Relaxed structures: AgF2

Biaxial strain was applied to AgF2 in the (010) plane. Positive strain is tensile. The atoms and the rest of the lattice relaxed, so that the only stress is the imposed one.

AgF2 (Cmce), relaxed in HSE06+D3(BJ) (our DFT code):
{"group": "Cmce", "cell": {"a": 5.72, "b": 5.795, "c": 5.245}, "sites": [["Ag", "4a", 0, 0, 0], ["F", "8e", 0.25, 0.1211, 0.75]]}

AgF2 (Cmce), relaxed in LDA (SIESTA):
{"group": "Cmce", "cell": {"a": 5.549, "b": 5.43, "c": 5.131}, "sites": [["Ag", "4a", 0, 0, 0], ["F", "8e", 0.25, 0.1625, 0.75]]}

AgF2 (Cmce), +0.5% biaxial strain in the (010) plane, relaxed in r2SCAN+D3(BJ) (our DFT code):
{"group": "Cmce", "cell": {"a": 5.711, "b": 5.596, "c": 5.219}, "sites": [["Ag", "4a", 0, 0, 0], ["F", "8e", 0.25, 0.1387, 0.75]]}

AgF2 (Cmce), +0.5% biaxial strain in the (010) plane, relaxed in rVV10 (our DFT code):
{"group": "Cmce", "cell": {"a": 5.777, "b": 5.702, "c": 5.289}, "sites": [["Ag", "4a", 0, 0, 0], ["F", "8e", 0.25, 0.1437, 0.75]]}

AgF2 (Cmce), +0.5% biaxial strain in the (010) plane, relaxed in HSE06+D3(BJ) (our DFT code):
{"group": "Cmce", "cell": {"a": 5.749, "b": 5.776, "c": 5.271}, "sites": [["Ag", "4a", 0, 0, 0], ["F", "8e", 0.25, 0.1177, 0.75]]}

AgF2 (Cmce), +0.5% biaxial strain in the (010) plane, relaxed in LDA (SIESTA):
{"group": "Cmce", "cell": {"a": 5.576, "b": 5.4, "c": 5.157}, "sites": [["Ag", "4a", 0, 0, 0], ["F", "8e", 0.25, 0.1606, 0.75]]}

AgF2 (Cmce), +1% biaxial strain in the (010) plane, relaxed in r2SCAN+D3(BJ) (our DFT code):
{"group": "Cmce", "cell": {"a": 5.739, "b": 5.574, "c": 5.245}, "sites": [["Ag", "4a", 0, 0, 0], ["F", "8e", 0.25, 0.1359, 0.75]]}

AgF2 (Cmce), +1% biaxial strain in the (010) plane, relaxed in rVV10 (our DFT code):
{"group": "Cmce", "cell": {"a": 5.805, "b": 5.677, "c": 5.316}, "sites": [["Ag", "4a", 0, 0, 0], ["F", "8e", 0.25, 0.1414, 0.75]]}

AgF2 (Cmce), +1% biaxial strain in the (010) plane, relaxed in HSE06+D3(BJ) (our DFT code):
{"group": "Cmce", "cell": {"a": 5.777, "b": 5.759, "c": 5.297}, "sites": [["Ag", "4a", 0, 0, 0], ["F", "8e", 0.25, 0.1141, 0.75]]}

AgF2 (Cmce), +1% biaxial strain in the (010) plane, relaxed in LDA (SIESTA):
{"group": "Cmce", "cell": {"a": 5.604, "b": 5.373, "c": 5.182}, "sites": [["Ag", "4a", 0, 0, 0], ["F", "8e", 0.25, 0.1588, 0.75]]}

AgF2 (Cmce), +1.5% biaxial strain in the (010) plane, relaxed in r2SCAN+D3(BJ) (our DFT code):
{"group": "Cmce", "cell": {"a": 5.768, "b": 5.553, "c": 5.271}, "sites": [["Ag", "4a", 0, 0, 0], ["F", "8e", 0.25, 0.133, 0.75]]}

AgF2 (Cmce), +1.5% biaxial strain in the (010) plane, relaxed in rVV10 (our DFT code):
{"group": "Cmce", "cell": {"a": 5.834, "b": 5.653, "c": 5.342}, "sites": [["Ag", "4a", 0, 0, 0], ["F", "8e", 0.25, 0.1389, 0.75]]}

AgF2 (Cmce), +1.5% biaxial strain in the (010) plane, relaxed in HSE06+D3(BJ) (our DFT code):
{"group": "Cmce", "cell": {"a": 5.806, "b": 5.745, "c": 5.323}, "sites": [["Ag", "4a", 0, 0, 0], ["F", "8e", 0.25, 0.1103, 0.75]]}

AgF2 (Cmce), +1.5% biaxial strain in the (010) plane, relaxed in LDA (SIESTA):
{"group": "Cmce", "cell": {"a": 5.631, "b": 5.343, "c": 5.208}, "sites": [["Ag", "4a", 0, 0, 0], ["F", "8e", 0.25, 0.1569, 0.75]]}

AgF2 (Cmce), +1.5% biaxial strain in the (010) plane, other dimensions held, relaxed in r2SCAN+D3(BJ) (our DFT code):
{"group": "Cmce", "cell": {"a": 5.768, "b": 5.621, "c": 5.271}, "sites": [["Ag", "4a", 0, 0, 0], ["F", "8e", 0.25, 0.1314, 0.75]]}

AgF2 (Cmce), +1.5% biaxial strain in the (010) plane, other dimensions held, relaxed in rVV10 (our DFT code):
{"group": "Cmce", "cell": {"a": 5.834, "b": 5.73, "c": 5.342}, "sites": [["Ag", "4a", 0, 0, 0], ["F", "8e", 0.25, 0.137, 0.75]]}

AgF2 (Cmce), +1.5% biaxial strain in the (010) plane, other dimensions held, relaxed in HSE06+D3(BJ) (our DFT code):
{"group": "Cmce", "cell": {"a": 5.806, "b": 5.794, "c": 5.323}, "sites": [["Ag", "4a", 0, 0, 0], ["F", "8e", 0.25, 0.1094, 0.75]]}

AgF2 (Cmce), +1.5% biaxial strain in the (010) plane, other dimensions held, relaxed in LDA (SIESTA):
{"group": "Cmce", "cell": {"a": 5.631, "b": 5.431, "c": 5.208}, "sites": [["Ag", "4a", 0, 0, 0], ["F", "8e", 0.25, 0.1547, 0.75]]}
